Relaxed crystal structures

LaCo2GeC (Cmcm), relaxed in r2SCAN:
{"group": "Cmcm", "cell": {"a": 4.002, "b": 10.751, "c": 6.86}, "sites": [["La", "4c", 0, 0.442, 0.25], ["Co", "8f", 0, 0.1582, 0.0582], ["Ge", "4c", 0, 0.725, 0.25], ["C", "4a", 0, 0, 0]]}

BaFeCoAs2 (I-4m2), relaxed in r2SCAN:
{"group": "I-4m2", "cell": {"a": 3.997, "c": 12.993}, "sites": [["Ba", "2a", 0, 0, 0], ["Fe", "2c", 0, 0.5, 0.25], ["Co", "2d", 0, 0.5, 0.75], ["As", "4e", 0, 0, 0.3521]]}

CsCo2Bi2 (I4/mmm), relaxed in r2SCAN:
{"group": "I4/mmm", "cell": {"a": 3.705, "c": 19.561}, "sites": [["Cs", "2a", 0, 0, 0], ["Co", "4d", 0, 0.5, 0.25], ["Bi", "4e", 0, 0, 0.3508]]}

KCo2Sb2 (I4/mmm), relaxed in r2SCAN:
{"group": "I4/mmm", "cell": {"a": 4.183, "c": 13.831}, "sites": [["K", "2a", 0, 0, 0], ["Co", "4d", 0, 0.5, 0.25], ["Sb", "4e", 0, 0, 0.3521]]}

KCo2Sb2 (I4/mmm), relaxed in r2SCAN:
{"group": "I4/mmm", "cell": {"a": 4.344, "c": 11.836}, "sites": [["K", "2a", 0, 0, 0], ["Co", "4d", 0, 0.5, 0.25], ["Sb", "4e", 0, 0, 0.3646]]}

LiMg2Co5Ge2 (R-3m), relaxed in r2SCAN:
{"group": "R-3m", "cell": {"a": 4.094, "c": 25.132}, "sites": [["Co", "3a", 0, 0, 0], ["Ge", "6c", 0, 0, 0.1021], ["Co", "6c", 0, 0, 0.1982], ["Mg", "6c", 0, 0, 0.2999], ["Co", "6c", 0, 0, 0.4057], ["Li", "3b", 0, 0, 0.5]]}

CoHfGeTe2 (P4/nmm), relaxed in r2SCAN:
{"group": "P4/nmm", "origin": 2, "cell": {"a": 3.72, "c": 17.338}, "sites": [["Ge", "2a", 0.75, 0.25, 0], ["Co", "2b", 0.75, 0.25, 0.5], ["Hf", "2c", 0.25, 0.25, 0.1226], ["Te", "2c", 0.25, 0.25, 0.7993], ["Te", "2c", 0.25, 0.25, 0.3981]]}

Li2Co3 (P4/nmm), relaxed in r2SCAN:
{"group": "P4/nmm", "origin": 2, "cell": {"a": 2.824, "c": 17.064}, "sites": [["Co", "2c", 0.25, 0.25, 0.0398], ["Co", "2c", 0.25, 0.25, 0.8752], ["Co", "2c", 0.25, 0.25, 0.1982], ["Li", "2c", 0.25, 0.25, 0.7043], ["Li", "2c", 0.25, 0.25, 0.4303]]}

Li2Co3 (P4/nmm), relaxed in PBEsol:
{"group": "P4/nmm", "origin": 2, "cell": {"a": 2.495, "c": 19.891}, "sites": [["Co", "2c", 0.25, 0.25, 0.0427], ["Co", "2c", 0.25, 0.25, 0.8717], ["Co", "2c", 0.25, 0.25, 0.2111], ["Li", "2c", 0.25, 0.25, 0.6907], ["Li", "2c", 0.25, 0.25, 0.4376]]}
